Relaxed crystal structures

YPd2B (P6222), relaxed in r2SCAN:
{"group": "P6_222", "cell": {"a": 5.295, "c": 7.997}, "sites": [["Y", "3c", 0.5, 0, 0], ["Pd", "6i", 0.152, 0.304, 0], ["B", "3d", 0.5, 0, 0.5]]}

AcPd2B (P6222), relaxed in r2SCAN:
{"group": "P6_222", "cell": {"a": 5.659, "c": 8.163}, "sites": [["Ac", "3c", 0.5, 0, 0], ["Pd", "6i", 0.1562, 0.3124, 0], ["B", "3d", 0.5, 0, 0.5]]}
